Relaxed surfaces of Ca4Mg3H14 (P-62m)

Miller indices refer to the conventional cell with roughly a = 6.3 Å, c = 6.8 Å. A slab's termination, or an adsorbate's site, needn't be the most stable one. Unless it was free, the lattice is the bulk crystal's, which may come from another functional.

A (10-10) slab (8 Ca, 28 H and 6 Mg atoms), relaxed in r2SCAN with the first 17 atoms held:
42
Lattice="6.208 0 0 0 6.8585 0 0 0 25.6026" pbc="T T F"
Mg 0.363 0 11.475
H 4.537 0 11.475
Ca 3.104 1.829 11.475
H 0.692 1.89 11.475
H 4.734 3.429 11.475
H 0.692 4.969 11.475
Ca 3.104 5.03 11.475
H 2.387 0 12.716
H 2.289 3.429 12.886
H 0 0 13.267
Ca 0 3.429 13.267
H 4.31 1.89 13.563
H 4.31 4.969 13.563
Mg 4.475 0 13.849
Mg 1.371 0 14.477
H 1.206 1.89 14.763
H 1.206 4.969 14.763
H 5.191 3.429 7.625
H 3.388 0 7.66
Ca 3.137 3.429 8.139
H 1.431 1.877 8.23
H 1.431 4.981 8.23
Mg 1.637 0 8.444
Mg 4.423 0 9.204
H 0.037 0 9.485
H 4.278 1.874 9.515
H 4.278 4.984 9.515
Ca 0.008 3.429 9.6
H 2.462 0 10.202
H 2.272 3.429 10.159
H 3.102 0 15.072
Ca 3.103 3.429 15.102
H 5.37 3.429 15.443
H 5.65 0 15.452
H 3.742 1.869 16.709
H 3.742 4.99 16.709
Ca 6.042 1.729 16.786
Ca 6.042 5.13 16.786
Mg 3.361 0 16.904
H 1.436 0 16.979
H 0.967 3.429 17.509
H 5.034 0 17.893

A (10-10) slab (8 Ca, 28 H and 6 Mg atoms), relaxed in r2SCAN:
42
Lattice="6.208 0 0 0 6.8585 0 0 0 25.1445" pbc="T T F"
H 4.432 1.863 7.831
H 4.432 4.996 7.831
H 0.14 0 7.917
Mg 4.504 0 7.886
Ca 6.085 3.429 8.324
H 2.101 3.429 8.479
H 2.626 0 8.588
Mg 0.42 0 9.812
Ca 3.055 1.846 9.85
Ca 3.055 5.013 9.85
H 4.6 0 9.894
H 0.639 1.896 9.932
H 0.639 4.963 9.932
H 4.664 3.429 9.969
H 2.348 0 11.065
H 2.235 3.429 11.288
H 0 0 11.658
Ca 6.174 3.429 11.74
H 4.273 1.883 11.966
H 4.273 4.976 11.966
Mg 4.485 0 12.277
Mg 1.381 0 12.868
H 1.169 1.883 13.178
H 1.169 4.976 13.178
Ca 3.07 3.429 13.405
H 3.104 0 13.486
H 5.339 3.429 13.856
H 5.452 0 14.08
H 3.743 1.896 15.213
H 1.56 3.429 15.176
H 3.743 4.963 15.213
H 1.496 0 15.251
Mg 3.525 0 15.333
Ca 6.159 1.846 15.295
Ca 6.159 5.013 15.295
H 5.73 0 16.557
H 5.205 3.429 16.666
Ca 2.981 3.429 16.82
H 3.244 0 17.227
Mg 1.4 0 17.259
H 1.328 1.863 17.314
H 1.328 4.996 17.314

A (10-12) slab (16 Ca, 56 H and 12 Mg atoms), relaxed in r2SCAN with the first 33 atoms held:
84
Lattice="6.208 0 0 0 12.7538 0 0 0 26.4099" pbc="T T F"
H 5.491 2.642 11.069
H 2.289 8.875 11.16
H 3.104 2.177 11.365
Ca 0 8.554 11.365
Mg 1.371 1.687 11.678
H 0.692 10.893 11.699
Ca 3.104 10.926 11.751
Ca 0 4.672 11.943
Mg 4.475 1.157 12.016
H 3.797 4.704 11.994
H 0 0.666 12.329
Ca 3.104 7.043 12.329
H 5.393 6.722 12.533
H 2.387 0.202 12.625
H 4.31 9.132 12.822
H 1.206 2.944 13.118
H 1.63 5.532 13.292
Mg 0.363 11.909 13.292
H 4.537 11.909 13.292
H 1.206 8.121 13.467
H 4.31 1.932 13.763
H 2.387 10.863 13.96
H 5.393 4.342 14.051
Ca 3.104 4.021 14.256
H 0 10.398 14.256
Ca 0 6.393 14.642
H 3.797 6.36 14.59
Mg 4.475 9.908 14.569
Ca 3.104 0.139 14.834
H 0.692 0.172 14.886
Mg 1.371 9.378 14.907
Ca 0 2.511 15.22
H 3.104 8.887 15.22
H 1.552 8.983 7.065
H 1.551 1.367 7.517
H 4.376 7.722 7.655
Mg 6.09 8.747 7.742
H 0.518 4.428 7.755
H 4.929 10.266 7.894
H 5.254 0.436 8.316
Ca 0.031 2.447 8.633
H 0.303 6.962 8.569
Ca 3.113 0.567 8.706
H 3.964 2.665 8.868
Mg 4.714 6.309 8.858
Ca 2.984 9.171 8.888
H 3.128 5.325 8.959
Mg 1.264 5.42 9.105
H 0.633 9.364 9.39
H 2.31 11.295 9.408
Ca 6.132 11.529 9.52
H 5.409 4.824 9.85
H 1.17 0.88 9.997
H 1.511 3.717 10.241
Mg 3.57 3.735 10.329
H 4.296 7.49 10.263
H 4.643 10.06 10.413
H 4.267 12.624 10.658
H 1.296 6.327 10.859
H 2.3 2.18 15.4
H 5.534 8.506 15.485
H 4.361 11.223 15.932
H 1.116 4.569 15.979
H 4.66 1.031 16.145
H 1.389 7.551 16.066
Mg 3.361 7.349 16.23
H 4.278 3.56 16.282
H 5.273 6.424 16.778
H 1.314 10.079 16.76
H 2.217 12.461 16.965
Ca 6.139 12.343 17.058
H 2.961 5.913 17.299
H 0.702 1.7 17.369
Ca 3.001 1.818 17.544
Mg 4.397 4.833 17.639
Ca 6.157 8.368 17.657
H 3.825 8.512 17.713
Ca 3.33 10.735 17.82
Mg 1.303 5.156 17.898
H 5.524 10.458 18.332
H 2.795 3.888 18.501
H 5.895 4.37 18.548
H 4.193 12.743 18.461
H 0.995 6.795 18.766

A (11-20) slab (16 Ca, 56 H and 12 Mg atoms), relaxed in r2SCAN with the first 34 atoms held:
84
Lattice="6.8585 0 0 0 10.7526 0 0 0 26.7766" pbc="T T F"
H 0 1.792 11.429
Ca 3.429 1.792 11.429
Ca 1.829 5.376 11.429
Ca 5.03 5.376 11.429
H 0 8.961 11.429
Ca 3.429 8.961 11.429
Mg 0 0 11.792
H 1.89 0 12.121
H 4.969 0 12.121
H 1.89 3.288 12.635
H 4.969 3.288 12.635
H 1.89 7.465 12.635
H 4.969 7.465 12.635
Mg 0 3.002 12.8
Mg 0 7.75 12.8
H 0 5.376 12.862
H 3.429 5.376 13.059
H 3.429 1.411 13.718
H 3.429 9.341 13.718
H 0 1.241 13.816
H 0 9.511 13.816
Ca 1.829 0 14.533
Ca 5.03 0 14.533
H 0 3.584 14.533
Ca 3.429 3.584 14.533
H 0 7.168 14.533
Ca 3.429 7.168 14.533
Mg 0 5.376 14.896
H 1.89 5.376 15.225
H 4.969 5.376 15.225
H 1.89 2.088 15.739
H 4.969 2.088 15.739
H 1.89 8.664 15.739
H 4.969 8.664 15.739
H 3.429 1.461 7.477
H 3.429 9.292 7.477
H 0 1.269 7.925
H 0 9.483 7.925
H 0 3.721 8.025
H 0 7.032 8.025
Ca 1.779 0 8.363
Ca 5.079 0 8.363
Ca 3.429 3.458 8.525
Ca 3.429 7.294 8.525
Mg 0 5.376 8.751
H 2.044 5.376 8.875
H 4.815 5.376 8.875
Mg 0 2.395 9.508
Mg 0 8.358 9.508
H 1.929 2.153 9.594
H 4.93 2.153 9.594
H 1.929 8.6 9.594
H 4.93 8.6 9.594
H 0 0 9.862
H 3.429 0 9.956
H 0 4.178 10.572
H 0 6.574 10.572
H 3.429 3.979 10.659
H 3.429 6.774 10.659
H 0 0 15.942
Mg 0 2.355 15.889
Mg 0 8.398 15.889
H 3.429 0 16.181
H 3.429 3.929 16.783
H 3.429 6.824 16.783
H 0 4.11 16.911
H 0 6.643 16.911
H 0 1.784 17.69
Ca 3.429 1.832 17.671
Ca 1.894 5.376 17.658
Ca 4.964 5.376 17.658
Ca 3.429 8.92 17.671
H 0 8.969 17.69
Mg 0 0 17.887
H 1.89 0 18.371
H 4.969 0 18.371
H 1.804 3.21 18.82
H 5.055 3.21 18.82
Mg 0 3.294 18.766
Mg 0 7.459 18.766
H 1.804 7.543 18.82
H 5.055 7.543 18.82
H 0 5.376 19.034
H 3.429 5.376 19.072

A (20-21) slab (20 Ca, 70 H and 15 Mg atoms), relaxed in r2SCAN with the first 36 atoms held:
105
Lattice="6.208 0 0 3.104 14.733 0 0 0 27.5305" pbc="T T F"
Mg 4.475 11.676 11.553
Ca 6.208 0.577 11.678
Ca 3.104 6.126 11.928
H 6.901 6.183 11.95
H 6.208 11.463 12.095
H 2.387 3.971 12.416
H 4.31 1.902 12.516
H 4.734 7.616 12.512
H 4.31 13.331 12.509
H 2.387 11.262 12.608
H 6.208 3.77 12.929
H 6.901 9.05 13.074
Ca 3.104 9.107 13.096
Ca 6.208 14.656 13.346
Mg 4.475 3.557 13.471
H 1.206 1.464 13.632
H 8.497 14.517 13.701
H 2.289 7.101 13.826
H 4.537 10.809 13.764
Mg 6.571 10.809 13.764
H 4.31 5.421 13.895
Mg 1.371 3.328 14.056
Ca 6.208 6.962 14.181
Ca 3.104 12.512 14.431
H 6.901 12.569 14.453
H 3.104 3.116 14.598
H 2.387 10.356 14.919
H 1.206 4.983 15.012
H 4.31 8.288 15.018
H 4.734 14.002 15.015
H 5.491 2.915 15.111
H 6.208 10.155 15.432
H 3.797 0.702 15.577
Ca 6.208 0.759 15.599
Ca 3.104 6.308 15.849
Mg 4.475 9.943 15.974
H 0.91 4.15 7.508
H 3.384 5.968 7.724
H 4.997 12.987 7.71
H 3.621 10.846 8.091
Ca 5.944 11.003 8.253
H 7.623 12.784 8.326
Mg 1.612 5.628 8.404
Ca 6.355 2.234 8.529
Mg 3.309 12.734 8.616
H 2.304 1.682 8.658
H 4.527 3.492 8.81
H 7.622 7.486 8.811
H 5.327 8.98 8.768
Mg 4.445 5.318 9.118
Ca 3.172 8.848 9.311
H 3.67 14.549 9.286
Ca 6.082 14.386 9.359
H 6.263 5.43 9.566
H 4.734 1.198 9.825
H 7.426 10.26 9.862
H 2.505 4.902 9.992
H 5.624 12.259 9.999
H 4.264 6.965 10.094
H 3.096 12.114 10.337
Ca 3.163 2.711 10.548
H 0.725 2.779 10.577
Ca 6.226 8.175 10.809
Mg 7.592 11.876 11.033
H 4.341 9.824 11.069
H 2.263 0.704 11.229
H 4.561 4.475 11.221
H 2.273 8.148 11.21
Mg 6.53 4.5 11.274
H 7.421 13.767 11.271
H 1.436 2.476 16.142
H 7.376 7.811 16.096
H 5.373 6.169 16.201
Mg 3.406 2.391 16.289
H 4.273 11.785 16.325
H 8.484 13.474 16.255
Mg 7.553 9.687 16.58
Ca 6.184 13.428 16.796
H 3.804 4.155 16.882
Ca 6.26 4.177 16.964
H 3.1 9.299 17.03
H 1.133 0.002 17.417
H 5.56 2.044 17.484
H 5.634 9.331 17.502
H 7.381 11.368 17.462
H 1.634 5.692 17.633
H 3.109 1.566 17.956
H 3.724 7.022 18.153
Ca 6.104 7.221 18.152
Ca 3.002 12.643 18.426
Mg 1.312 1.571 18.463
H 7.585 14.289 18.493
H 1.414 3.417 18.636
H 5.244 12.651 18.665
H 5.414 5.174 18.812
Mg 3.451 8.899 18.827
H 7.711 8.81 18.888
Ca 3.247 4.682 18.975
Mg 4.674 1.303 19.109
H 3.87 10.668 19.151
Ca 6.123 10.709 19.356
H 6.416 1.022 19.831
H 5.101 8.515 19.794
H 3.947 2.777 19.989
H 7.841 11.853 20.039

A (11-22) slab (20 Ca, 70 H and 15 Mg atoms), relaxed in r2SCAN with the first 42 atoms held:
105
Lattice="9.2509 0 0 0 10.7526 0 0 0 27.2812" pbc="T T F"
H 9.208 0 11.629
Mg 9.25 2.374 11.582
Ca 6.731 5.376 11.64
Mg 9.25 8.379 11.582
Ca 2.275 0 11.793
H 4.451 5.376 11.774
H 6.221 0 12.113
H 4.008 1.411 12.263
H 8.568 4.135 12.336
H 1.855 5.376 12.348
H 8.568 6.618 12.336
H 4.008 9.341 12.263
H 5.876 3.288 12.493
H 5.876 7.465 12.493
H 1.511 2.088 12.728
H 1.511 8.664 12.728
H 8.087 1.792 12.867
Ca 3.461 3.584 12.867
Ca 3.461 7.168 12.867
H 8.087 8.961 12.867
Mg 7.843 0 13.136
Ca 4.648 0 13.941
Mg 7.167 3.002 13.884
H 7.125 5.376 13.93
Mg 7.167 7.75 13.884
H 2.368 0 14.076
Ca 0.192 5.376 14.095
H 4.138 5.376 14.414
H 9.023 0 14.649
H 6.485 1.241 14.637
H 1.925 3.965 14.564
H 1.925 6.788 14.564
H 6.485 9.511 14.637
H 3.793 2.088 14.794
H 3.793 8.664 14.794
H 8.679 3.288 15.029
H 8.679 7.465 15.029
Ca 1.378 1.792 15.169
H 6.004 3.584 15.169
H 6.004 7.168 15.169
Ca 1.378 8.961 15.169
Mg 5.76 5.376 15.437
H 0.735 0 7.767
H 2.878 1.883 8.017
H 2.878 8.87 8.017
Mg 2.418 0 8.511
H 2.174 5.376 9.098
H 6.338 0 9.384
Ca 8.581 0 9.439
Mg 2.163 2.833 9.41
Mg 2.163 7.92 9.41
Ca 4.35 5.376 9.594
H 5.905 3.933 9.936
H 5.905 6.82 9.936
H 3.74 0 9.955
H 8.237 5.376 10.026
H 1.345 1.208 10.069
H 1.345 9.544 10.069
H 7.925 1.93 10.309
H 7.925 8.823 10.309
H 0.881 3.563 10.42
H 0.881 7.19 10.42
H 3.603 3.277 10.455
H 3.603 7.476 10.455
Ca 5.597 1.809 10.619
Ca 5.597 8.943 10.619
Mg 0.617 5.376 10.736
H 5.115 0 16.168
Mg 5.095 2.278 16.156
Mg 5.095 8.474 16.156
Ca 7.411 0 16.306
Ca 2.575 5.376 16.31
H 0.297 5.376 16.562
H 2.181 0 16.809
H 9.147 1.374 16.831
H 9.147 9.379 16.831
H 6.937 5.376 16.918
H 4.399 4.075 16.982
H 4.399 6.677 16.982
H 6.703 2.076 17.125
H 6.703 8.677 17.125
H 1.765 3.274 17.163
H 1.765 7.479 17.163
Ca 8.496 3.472 17.424
Ca 8.496 7.281 17.424
H 4.311 1.706 17.811
H 4.311 9.047 17.811
Mg 3.496 0 18.312
H 7.242 0 18.544
Mg 3.069 3.029 18.531
Mg 3.069 7.724 18.531
Ca 0.399 0 18.641
H 2.919 5.376 18.598
Ca 5.343 5.376 18.744
H 6.972 3.929 19.022
H 6.972 6.823 19.022
H 2.291 1.357 19.162
H 2.291 9.396 19.162
Ca 6.259 1.859 19.299
H 8.564 1.976 19.292
H 8.564 8.777 19.292
Ca 6.259 8.894 19.299
H 4.919 0 19.705
H 4.489 3.39 19.71
H 4.489 7.363 19.71

A (21-31) slab (24 Ca, 84 H and 18 Mg atoms), relaxed in r2SCAN with the first 50 atoms held:
126
Lattice="9.2509 0 0 -1.1643 12.7005 0 0 0 27.3191" pbc="T T F"
H 4.997 7.209 11.407
H -1.037 11.965 11.558
H -0.018 4.45 11.675
H 1.046 9.372 11.67
Ca 3.461 8.907 11.78
H 6.638 4.969 11.918
H -0.087 1.844 12.016
Ca 4.358 5.091 11.975
H 5.085 1.135 12.105
Mg 1.162 5.82 12.316
H 2.41 1.136 12.432
H 7.606 9.156 12.504
H 3.329 11.244 12.545
H 2.785 6.748 12.749
H 2.521 3.935 12.805
H 6.004 10.992 12.754
Mg 4.84 12.403 12.771
Ca 6.731 7.037 12.884
H -0.202 7.186 12.954
Ca 7.627 3.22 13.079
Mg 3.922 2.053 13.176
H 0.831 11.378 13.355
H 5.212 3.434 13.506
H 7.295 0.841 13.618
H 5.067 8.62 13.624
Ca 0.459 0.377 13.729
H 2.472 9.139 13.866
Ca 0.192 9.261 13.923
H 4.997 6.014 13.964
H 0.919 5.305 14.053
Mg 6.247 9.99 14.264
H 7.495 5.306 14.381
H 4.604 0.625 14.452
H 0.327 2.713 14.493
H 3.002 2.462 14.703
Mg 1.839 3.872 14.719
H 7.869 10.917 14.697
H 7.606 8.105 14.753
Ca 2.565 11.207 14.833
H 4.882 11.356 14.902
Ca 3.461 7.39 15.027
Mg -0.244 6.223 15.125
H 7.08 2.848 15.303
H 1.046 7.604 15.454
H 2.065 0.089 15.572
H 3.129 5.011 15.567
Ca 5.544 4.547 15.677
H 8.721 0.608 15.815
Ca 6.441 0.73 15.872
H 0.831 10.184 15.912
H 0.251 10.635 7.557
H 2.856 11.752 7.597
H 6.945 8.562 7.892
H 3.135 5.759 7.965
H 4.341 9.415 7.974
Ca 2.165 9.562 8.136
Ca 3.057 1.009 8.153
Mg 7.978 9.972 8.31
H 4.713 2.588 8.389
H 2.321 2.999 8.715
H 0.197 5.428 8.698
H 0.621 8.157 8.823
H 6.472 0.853 8.949
Mg 3.781 4.199 8.896
H 6.917 11.469 8.866
Ca 4.62 11.436 9.077
Mg 1.699 6.384 9.158
Ca 5.343 7.672 9.186
H -0.223 2.864 9.516
H 5.385 5.212 9.475
H 3.055 7.868 9.593
H 1.52 0.637 9.74
H 4.126 0.334 9.909
Ca 7.776 4.699 9.943
H 2.759 10.48 10.042
Ca 8.416 0.849 10.075
H 8.285 9.797 10.117
Mg 5.356 1.773 10.254
H 2.614 5.003 10.418
H 5.415 9.651 10.445
H 7.476 7.1 10.48
H 6.916 2.659 10.821
H 3.986 3.065 10.842
H 0.944 6.79 10.799
Mg -0.2 8.209 10.751
Ca 1.577 2.884 10.878
H 5.621 12.262 10.922
Mg 6.942 10.553 11.275
Ca 1.385 11.789 11.283
H 5.927 9.412 15.936
Mg 3.217 1.406 16.203
H 3.333 9.483 16.219
H 0.498 4.8 16.328
H 5.511 6.793 16.395
H 4.814 2.345 16.5
H 8.081 6.692 16.72
Mg 7.011 8.172 16.701
H 3.338 12.346 16.733
Ca 8.728 2.734 16.796
H 1.889 2.845 16.86
Ca -0.789 11.585 16.99
H 3.081 7.174 17.307
Mg 4.863 10.152 17.29
H 6.075 11.604 17.309
H 7.243 4.321 17.38
H 8.388 9.307 17.39
Ca 1.428 8.789 17.561
H 6.928 1.752 17.785
H 4.596 4.609 17.837
Ca 2.308 5.095 17.977
H 3.119 1.089 18.078
Mg 8.385 5.604 18.225
H 5.787 8.695 18.169
H 0.398 0.991 18.26
H 0.705 6.643 18.428
H 1.046 11.111 18.364
H 3.526 10.293 18.644
Mg 2.712 12.001 18.579
Mg 1.692 2.158 18.739
Ca 5.058 2.481 18.716
H 0.403 3.815 18.655
Ca 5.013 6.707 18.69
H 7.083 6.241 19.347
H 2.98 3.214 19.442
H 4.766 0.463 19.701
H 3.27 6.086 19.709

A (0001) slab (24 Ca, 84 H and 18 Mg atoms), relaxed in r2SCAN with the first 48 atoms held:
126
Lattice="6.208 0 0 3.104 16.129 0 0 0 28.737" pbc="T T F"
Ca 0 0 12.54
H 3.797 0 12.479
H 1.206 2.088 12.479
H 4.31 3.288 12.479
Ca 3.104 5.376 12.54
H 6.901 5.376 12.479
H 4.31 7.465 12.479
H 7.414 8.664 12.479
H 3.797 10.753 12.479
Ca 6.208 10.753 12.54
H 7.414 12.841 12.479
H 4.31 14.041 12.479
H 1.433 0 14.369
Mg 3.467 0 14.369
H 5.491 1.241 14.369
H 3.104 1.792 14.369
Mg 1.371 2.374 14.369
Mg 4.475 3.002 14.369
H 6.208 3.584 14.369
H 2.387 4.135 14.369
H 4.537 5.376 14.369
Mg 6.571 5.376 14.369
H 2.387 6.618 14.369
H 6.208 7.168 14.369
Mg 4.475 7.75 14.369
Mg 7.579 8.379 14.369
H 3.104 8.961 14.369
H 5.491 9.511 14.369
Mg 3.467 10.753 14.369
H 7.641 10.753 14.369
H 5.491 11.994 14.369
H 3.104 12.545 14.369
Mg 7.579 13.127 14.369
Mg 4.475 13.755 14.369
H 6.208 14.337 14.369
H 8.595 14.888 14.369
Ca 0 0 16.197
Ca 3.104 5.376 16.197
Ca 6.208 10.753 16.197
H 3.797 0 16.258
H 1.206 2.088 16.258
H 4.31 3.288 16.258
H 6.901 5.376 16.258
H 4.31 7.465 16.258
H 7.414 8.664 16.258
H 3.797 10.753 16.258
H 7.414 12.841 16.258
H 4.31 14.041 16.258
H 3.068 13.275 6.232
H 6.211 13.994 6.529
H 5.959 7.225 6.817
H 2.602 8.89 7.172
Mg 4.535 13.579 7.339
H 2.97 6.439 7.402
Mg 7.857 13.458 7.421
Mg 4.339 7.831 7.527
H 8.034 15.505 7.455
H 4.952 9.562 7.602
H 4.789 11.794 7.669
H 4.537 15.563 7.712
Mg 3.292 10.615 7.763
H 7.818 11.539 7.829
Mg 7.497 7.368 7.85
Mg 6.304 15.659 8.023
H 3.171 13.598 8.803
H 6.421 13.883 8.89
H 7.128 5.872 9.061
Ca 6.053 10.639 9.212
Ca 6.1 0.172 9.282
Ca 3.204 5.21 9.331
H 7.291 8.566 9.329
H 4.34 7.459 9.381
H 1.203 2.089 9.479
H 4.33 3.21 9.476
H 3.756 0.25 9.591
H 3.681 10.592 9.59
H 7.745 10.842 10.816
H 5.395 12.225 10.809
H 4.658 15.959 10.813
H 2.223 4.035 10.922
H 4.792 5.384 10.895
H 2.347 6.769 10.911
H 8.487 14.696 10.907
H 5.369 1.387 11.01
Ca 3.058 1.864 10.974
Ca 6.173 3.507 10.968
Ca 6.243 7.149 11.006
H 5.395 9.328 10.951
Ca 3.123 12.517 11.027
Ca 3.112 8.921 11.069
Ca 6.249 14.396 11.174
Ca 6.248 3.62 17.733
H 5.388 9.385 17.736
H 5.384 12.116 17.748
H 5.493 1.411 17.827
H 4.689 5.309 17.81
H 2.229 6.742 17.794
H 7.786 10.743 17.791
H 8.434 14.796 17.841
H 1.731 0.045 17.853
Ca 3.188 1.824 17.85
H 2.329 3.98 17.858
Ca 6.14 7.238 17.854
Ca 3.072 8.97 17.936
Ca 6.183 14.2 17.855
Ca 3.087 12.482 17.973
H 4.276 7.496 19.182
H 6.729 5.356 19.256
H 3.846 10.745 19.338
H 7.347 12.797 19.329
H 4.348 14.014 19.271
H 1.306 2.201 19.446
H 7.33 8.643 19.369
Ca 6.168 10.716 19.371
Ca 3.251 15.963 19.43
H 4.422 3.268 19.504
Ca 3.087 5.574 19.52
H 4.083 0.568 19.755
Mg 4.564 1.999 20.978
Mg 6.091 4.979 20.958
Mg 1.368 2.518 21.311
H 1.719 4.504 21.308
H 4.522 5.703 21.294
H 6.252 0.976 21.364
H 5.835 3.27 21.728
H 3.005 2.037 21.993

A (0001) slab (16 Ca, 56 H and 12 Mg atoms), relaxed in r2SCAN:
84
Lattice="6.208 0 0 0 10.7526 0 0 0 28.737" pbc="T T F"
H 4.417 6.606 7.213
H 2.072 6.939 7.487
H 5.532 9.202 7.479
Ca 3.369 8.646 7.775
Ca 0.063 7.137 8.217
Ca 3.136 5.429 8.964
H 1.036 1.812 9.092
H 4.175 3.494 9.054
H 0.869 5.269 9.095
H 1.404 8.883 9.076
H 3.842 10.5 9.077
Ca 6.144 10.699 9.144
H 4.254 7.456 9.281
H 0.09 7.168 10.546
Mg 1.348 2.376 10.831
Mg 4.426 2.989 10.813
H 5.349 1.111 10.914
H 2.351 4.164 10.928
Mg 0.459 5.313 10.933
H 4.59 5.516 10.919
H 2.398 6.63 10.933
Mg 3.442 10.75 10.947
H 3.055 1.772 10.953
H 6.162 3.551 11.021
Mg 1.414 8.434 11.024
H 5.582 9.398 10.959
H 1.411 10.611 10.98
Mg 4.522 7.689 11.083
H 3.169 8.935 11.144
H 1.169 2.037 12.757
H 4.284 3.279 12.752
H 0.693 5.449 12.81
Ca 3.123 5.358 12.757
H 3.803 10.734 12.846
Ca 6.183 10.723 12.781
H 4.401 7.401 12.919
H 1.129 8.585 12.885
Ca 3.101 1.77 14.265
Ca 6.201 3.561 14.297
H 2.268 3.945 14.318
H 5.4 1.4 14.368
H 4.735 5.335 14.382
H 2.296 6.776 14.369
Ca 3.097 8.937 14.44
H 5.372 9.322 14.419
H 1.631 10.711 14.355
Ca 6.205 7.146 14.472
H 1.297 2.025 15.818
H 3.797 0.073 15.927
H 4.233 3.209 15.852
H 0.699 5.358 15.891
Ca 3.079 5.347 15.956
H 4.273 7.413 15.98
H 1.179 8.655 15.985
Ca 0.019 10.734 15.98
H 0.065 3.559 17.593
Mg 1.418 2.313 17.654
Mg 4.518 3.058 17.713
H 3.057 8.927 17.716
H 1.486 0.14 17.818
H 5.502 1.254 17.804
H 2.478 4.022 17.778
H 4.515 5.235 17.757
Mg 0.338 5.374 17.79
H 2.245 6.488 17.823
H 6.159 7.148 17.784
H 5.455 9.54 17.809
Mg 3.563 10.689 17.804
Mg 4.452 7.752 17.906
Mg 1.322 8.365 17.924
H 3.194 1.792 18.191
H 1.15 2.08 19.456
Ca 3.04 5.323 19.593
H 4.14 7.188 19.645
H 3.973 10.645 19.642
H 4.508 3.507 19.661
H 0.738 5.124 19.66
H 1.071 8.87 19.683
Ca 0.032 0.052 19.773
Ca 3.167 1.761 20.52
Ca 0.265 3.27 20.962
H 5.177 1.563 21.25
H 2.428 3.825 21.258
H 1.313 1.23 21.524
